Relaxed surfaces of Cs2Ba4CuZn4Si25Ge4 (P1)

Miller indices refer to the conventional cell with roughly a = 10.7 Å, b = 10.7 Å, c = 10.7 Å, alpha = 60.0°, beta = 60.0°, gamma = 90.0°. A slab's termination, or an adsorbate's site, needn't be the most stable one. Unless it was free, the lattice is the bulk crystal's, which may come from another functional.

A (100) slab (8 Ba, 4 Cs, 2 Cu, 8 Ge, 50 Si and 8 Zn atoms), relaxed in r2SCAN with the first 40 atoms held:
80
Lattice="10.6746 0 0 -5.3193 9.2825 0 0 0 32.7539" pbc="T T F"
Zn 5.366 3.007 12.57
Si 0.055 6.093 12.82
Si 3.339 1.829 13.392
Si 7.404 1.823 13.389
Si 5.359 5.348 13.41
Si 0.028 3.796 13.498
Zn -1.961 7.297 13.544
Si 2.074 7.262 13.477
Si 8.645 3.391 14.74
Ge 2.09 3.452 14.747
Si 3.364 5.64 14.723
Ge 7.404 5.599 14.747
Si -1.185 9.246 14.724
Si 1.29 9.214 14.685
Cs 5.361 9.163 14.736
Ba 5.354 2.919 15.821
Zn 7.356 0.382 16.933
Si 3.371 0.356 16.972
Zn 2.091 2.503 17.011
Si 8.615 2.556 16.996
Si 4.152 5.974 17.007
Si 6.595 5.965 17.01
Cs 0.032 6.055 16.955
Si -3.289 7.993 18.104
Ge 3.347 7.972 18.131
Si 0.006 2.199 18.178
Si 5.342 0.648 18.318
Si 3.383 4.126 18.331
Si 7.389 4.131 18.352
Si 5.391 9.141 18.826
Si 5.37 2.951 19.128
Ge -2.003 7.143 20.142
Ba 2.627 1.427 20.218
Ba 8.1 1.416 20.185
Si -0.022 3.651 20.206
Si 2.1 4.818 20.242
Si 2.107 7.222 20.206
Si 0.029 8.504 20.245
Cu -2.068 4.758 20.253
Ba 5.407 6.05 20.282
Si 8.706 3.429 8.19
Cs 5.254 9.127 8.243
Si 3.303 5.667 8.28
Zn 2.07 3.643 8.386
Zn 7.509 5.472 8.438
Si -0.973 9.125 8.522
Si 1.285 9.133 8.478
Ge 3.337 1.793 9.382
Si 7.419 1.874 9.41
Si -0.09 3.804 9.533
Si 5.269 5.34 9.486
Si -1.941 7.28 9.533
Si 2.092 7.233 9.575
Si 5.368 3.001 10.055
Si 0.03 6.093 10.281
Ge 8.669 1.019 11.44
Si 2.083 1.1 11.462
Si 0.018 2.384 11.494
Ba 2.729 4.592 11.517
Ba 7.985 4.571 11.538
Si 5.324 6.81 11.463
Cu 3.274 7.915 11.527
Si -3.228 7.97 11.474
Ba 0.084 9.168 11.608
Zn 5.377 9.123 21.305
Si 5.358 2.926 21.56
Si 0.01 2.206 22.167
Si 7.35 4.104 22.206
Si -3.25 7.945 22.155
Si 3.34 7.978 22.165
Si 5.37 0.639 22.252
Zn 3.37 4.137 22.325
Si 3.234 0.362 23.267
Si 8.608 2.449 23.287
Si 6.546 6.052 23.344
Cs 0.013 5.926 23.418
Si 4.224 6.112 23.357
Ge 7.421 0.327 23.537
Ge 2.073 2.416 23.5
Ba 5.324 9.161 24.535

A (100) slab (8 Ba, 4 Cs, 2 Cu, 8 Ge, 50 Si and 8 Zn atoms), relaxed in r2SCAN with the first 40 atoms held:
80
Lattice="10.6746 0 0 -5.3193 9.2825 0 0 0 32.7914" pbc="T T F"
Ge 8.646 1.027 12.511
Si 2.081 1.106 12.575
Si 0.004 2.388 12.614
Ba 2.756 4.582 12.554
Ba 7.957 4.593 12.587
Si 5.307 6.817 12.575
Cu 3.261 7.924 12.622
Si -3.245 7.984 12.611
Ba 0.062 9.216 12.651
Zn 5.366 3.007 13.682
Si 0.055 6.093 13.932
Si 3.339 1.829 14.503
Si 7.404 1.823 14.501
Si 5.359 5.348 14.522
Si 0.028 3.796 14.61
Si 2.074 7.262 14.588
Zn -1.961 7.297 14.655
Si 3.364 5.64 15.834
Si -1.185 9.246 15.836
Si 1.29 9.214 15.796
Cs 5.361 9.163 15.848
Si 8.645 3.391 15.852
Ge 2.09 3.452 15.858
Ge 7.404 5.599 15.859
Ba 5.354 2.919 16.933
Zn 7.356 0.382 18.044
Si 3.371 0.356 18.084
Zn 2.091 2.503 18.123
Si 8.615 2.556 18.108
Si 4.152 5.974 18.119
Si 6.595 5.965 18.122
Cs 0.032 6.055 18.067
Si -3.289 7.993 19.216
Ge 3.347 7.972 19.243
Si 0.006 2.199 19.29
Si 5.342 0.648 19.43
Si 3.383 4.126 19.442
Si 7.389 4.131 19.464
Si 5.391 9.141 19.937
Si 5.37 2.951 20.239
Ba 0.169 6.079 8.215
Si -1.892 3.418 9.181
Si 3.33 5.785 9.208
Cs 5.273 9.121 9.441
Zn 2.139 3.703 9.541
Zn 7.498 5.449 9.553
Si -1.002 9.131 9.553
Si 1.278 9.141 9.581
Ge 3.34 1.81 10.487
Si 7.417 1.935 10.459
Si 5.278 5.346 10.531
Si -0.071 3.812 10.656
Si 2.091 7.226 10.677
Si -1.94 7.292 10.665
Si 5.366 3.018 11.178
Si 0.013 6.1 11.49
Ba 2.623 1.412 21.238
Ba 8.095 1.368 21.221
Ba 5.405 6.099 21.271
Ge -1.988 7.15 21.295
Si -0.001 3.643 21.351
Cu -2.063 4.753 21.376
Si 2.105 4.834 21.364
Si 2.109 7.239 21.368
Si 0.042 8.516 21.371
Zn 5.393 9.134 22.529
Si 5.344 2.942 22.669
Si 0.025 2.188 23.3
Si 7.329 4.123 23.296
Si -3.243 7.952 23.271
Si 3.361 8.001 23.312
Si 5.356 0.664 23.354
Zn 3.37 4.171 23.405
Si 8.605 2.461 24.302
Si 3.236 0.351 24.364
Si 4.26 6.117 24.38
Si 6.538 6.078 24.381
Ge 7.469 0.404 24.514
Ge 2.138 2.39 24.463
Cs 0.007 5.929 24.613

A (011) slab (8 Ba, 4 Cs, 2 Cu, 8 Ge, 50 Si and 8 Zn atoms), relaxed in r2SCAN with the first 40 atoms held:
80
Lattice="10.6986 0 0 5.2941 9.2638 0 0 0 32.7363" pbc="T T F"
Zn 10.736 6.147 12.578
Si 5.411 3.105 12.85
Si 10.752 3.802 13.408
Si 8.696 7.31 13.421
Si 12.771 7.323 13.392
Si 7.398 1.912 13.504
Cu 5.351 5.351 13.512
Si 3.436 1.918 13.563
Si 8.764 3.505 14.741
Si 2.099 3.567 14.696
Si 3.373 5.712 14.683
Ge 7.388 5.658 14.722
Cs 5.381 9.202 14.746
Si 9.44 9.199 14.725
Ge 11.972 9.212 14.743
Ba 10.825 6.118 15.806
Cs 5.432 3.055 16.931
Zn 12.025 3.115 16.932
Si 9.525 3.092 16.986
Si 14.029 6.547 16.957
Si 7.558 6.561 16.99
Si 8.768 8.683 17.011
Zn 12.794 8.731 17.01
Ge 2.15 1.133 18.125
Si 5.413 6.91 18.102
Si 8.806 1.125 18.169
Si 8.799 4.975 18.291
Si 12.791 4.997 18.315
Si 10.748 8.429 18.335
Si 5.415 9.209 18.834
Si 10.784 6.126 19.127
Si 3.416 1.835 20.203
Si 7.548 1.792 20.194
Ba 10.764 2.996 20.192
Si 3.313 4.272 20.249
Ge 5.447 5.431 20.156
Ba 13.454 7.736 20.23
Si 5.464 0.556 20.319
Zn 7.567 4.202 20.274
Ba 8.094 7.655 20.293
Si 8.702 3.474 8.195
Cs 0.167 0.027 8.264
Si 4.156 0.005 8.261
Zn 6.521 0.064 8.394
Zn 7.528 5.533 8.45
Si 2.145 3.529 8.461
Si 3.293 5.468 8.533
Si 10.692 3.823 9.409
Ge 12.797 7.316 9.386
Si 3.438 1.882 9.491
Si 7.448 2.024 9.531
Si 8.764 7.405 9.483
Si 5.36 5.372 9.557
Si 10.739 6.157 10.071
Si 5.41 3.067 10.282
Ge 10.755 2.345 11.448
Zn 2.187 1.144 11.525
Si 8.613 1.207 11.497
Si 7.445 7.995 11.47
Si 14.019 8.044 11.466
Ba 10.665 9.243 11.53
Ba 2.731 4.564 11.617
Ba 8.068 4.655 11.553
Si 5.374 6.758 11.57
Zn 5.439 9.21 21.309
Si 10.813 6.177 21.636
Si 8.807 1.142 22.155
Si 2.146 1.158 22.16
Si 5.44 6.871 22.183
Si 8.839 4.99 22.33
Si 12.793 4.955 22.284
Cu 10.728 8.44 22.251
Si 8.709 8.697 23.247
Si 14.113 6.633 23.346
Ge 12.79 8.606 23.301
Cs 5.525 2.954 23.428
Si 9.61 3.019 23.351
Si 7.522 6.698 23.362
Ge 12.084 3.02 23.607
Ba 0.138 0.009 24.51

A (010) slab (8 Ba, 4 Cs, 2 Cu, 8 Ge, 50 Si and 8 Zn atoms), relaxed in r2SCAN with the first 40 atoms held:
80
Lattice="10.6699 0 0 -5.3338 9.2948 0 0 0 32.7336" pbc="T T F"
Ba 2.635 1.635 12.537
Zn -2.047 4.996 12.473
Si 2.104 5.033 12.502
Ba 5.376 6.269 12.451
Si 0.025 8.736 12.504
Ba 8.086 1.605 12.565
Si 0.039 3.8 12.574
Si 2.085 7.437 12.553
Ge -2.037 7.452 12.597
Si 5.363 3.159 13.619
Si 0.02 0.047 13.935
Si 3.379 4.337 14.418
Si 5.409 0.844 14.46
Si 7.345 4.303 14.453
Si -0.005 2.38 14.602
Si -3.306 8.214 14.652
Ge 3.272 8.226 14.674
Zn 2.097 2.706 15.737
Si 4.14 6.195 15.729
Si 6.584 6.176 15.738
Si 3.398 0.556 15.762
Cu 7.329 0.618 15.783
Si 8.557 2.669 15.769
Cs 0.041 6.287 15.809
Ba 5.356 3.115 16.925
Cs 0.017 0.099 17.975
Si 4.167 0.164 18.008
Si 6.661 0.162 17.965
Si -2.018 3.6 17.998
Ge 2.112 3.65 18.002
Ge -3.255 5.808 17.997
Si 3.379 5.841 18.021
Si 0.047 3.998 19.235
Zn -1.944 7.508 19.188
Si 2.03 7.472 19.163
Si 7.414 2.032 19.339
Si 5.377 5.54 19.341
Si 3.356 2.019 19.35
Si 0.071 6.299 19.912
Zn 5.384 3.2 20.175
Ba 10.599 0.111 8.207
Ge 7.392 0.49 9.163
Ge 2.059 2.609 9.284
Cs 0.046 6.132 9.305
Si 8.624 2.628 9.392
Si 4.188 6.318 9.396
Si 6.503 6.271 9.395
Si 3.234 0.561 9.473
Zn 3.357 4.334 10.418
Si 7.32 4.276 10.429
Si 5.37 0.839 10.488
Si -0.014 2.389 10.598
Si -3.288 8.165 10.573
Si 3.307 8.187 10.585
Si 5.356 3.133 11.176
Zn 0.011 0.039 11.447
Ba 5.44 0.088 21.113
Si 0.055 2.597 21.244
Ba -2.657 4.781 21.198
Ba 2.741 4.771 21.23
Zn 3.308 8.149 21.213
Si 2.105 1.298 21.276
Ge 8.675 1.304 21.302
Si 5.406 6.971 21.296
Si -3.192 8.182 21.262
Si 0.042 6.308 22.454
Si 5.382 3.227 22.695
Si -0.027 4.013 23.216
Si 2.038 7.43 23.231
Si -1.936 7.487 23.216
Si 5.252 5.564 23.305
Ge 3.318 2.043 23.369
Si 7.428 2.087 23.351
Si 4.348 0.076 24.166
Si 6.604 0.069 24.302
Cu 2.005 3.782 24.329
Zn -3.178 5.695 24.317
Si 3.196 5.734 24.448
Cs -0.039 0.079 24.499
Si -1.935 3.672 24.506

A (101) slab (8 Ba, 4 Cs, 2 Cu, 8 Ge, 50 Si and 8 Zn atoms), relaxed in r2SCAN with the first 40 atoms held:
80
Lattice="10.6746 0 0 -5.3448 9.2984 0 0 0 32.713" pbc="T T F"
Ba 2.612 1.616 12.549
Ba 8.085 1.643 12.527
Si -2.075 5.03 12.514
Zn 2.076 4.997 12.469
Ba 5.339 6.258 12.455
Si -2.045 7.435 12.531
Si 0.013 8.741 12.488
Si -0.009 3.797 12.58
Ge 2.075 7.45 12.59
Si 5.355 3.16 13.611
Si 0.014 0.053 13.918
Si 5.385 0.862 14.418
Si 3.368 4.309 14.445
Si 7.374 4.29 14.456
Si -0.037 2.384 14.636
Ge -3.286 8.18 14.609
Si 3.349 8.217 14.639
Si 7.403 0.643 15.74
Si 2.085 2.747 15.745
Cu 8.591 2.717 15.693
Si 4.137 6.183 15.731
Si 6.58 6.177 15.723
Zn 3.369 0.591 15.795
Cs 0.017 6.259 15.789
Ba 5.392 3.13 16.918
Ge -2.018 3.633 17.898
Cs 0.017 0.106 17.956
Si 4.144 0.145 18.03
Si 6.619 0.171 17.987
Si 2.092 3.6 17.994
Si -3.304 5.839 18.003
Ge 3.332 5.807 17.993
Si 0.014 4 19.212
Si -1.963 7.464 19.164
Zn 2.022 7.51 19.176
Si 3.349 2.033 19.33
Si 7.415 2.033 19.324
Si 5.376 5.552 19.328
Si 0.008 6.298 19.897
Zn 5.377 3.206 20.158
Ba 0.092 0.129 8.198
Ge 3.316 0.501 9.156
Ge 8.657 2.628 9.24
Cs -0.007 6.13 9.293
Si 2.086 2.633 9.406
Si 4.213 6.285 9.397
Si 6.528 6.322 9.39
Si 7.481 0.571 9.462
Si 3.389 4.29 10.426
Zn 7.351 4.331 10.415
Si 5.342 0.846 10.479
Si 0.041 2.405 10.587
Si -3.276 8.199 10.573
Si 3.32 8.175 10.568
Si 5.346 3.136 11.17
Zn 0.028 0.042 11.434
Ba 5.331 0.08 21.117
Si 0.034 2.606 21.236
Ba -2.667 4.797 21.191
Ba 2.75 4.812 21.193
Zn -3.233 8.152 21.21
Ge 2.077 1.3 21.281
Si 8.653 1.307 21.263
Si 5.338 6.985 21.265
Si 3.264 8.194 21.253
Si 0.032 6.295 22.473
Si 5.37 3.204 22.658
Si 0.179 3.998 23.22
Si 5.437 5.538 23.247
Si -1.981 7.436 23.245
Si 2.038 7.456 23.22
Ge 7.411 2.006 23.345
Si 3.338 2.075 23.314
Si 6.412 0.033 24.164
Cu 3.314 5.793 24.247
Si 4.156 0.07 24.302
Zn -1.991 3.85 24.351
Si -3.264 5.851 24.429
Cs 0.12 0.036 24.476
Si 2.172 3.797 24.462
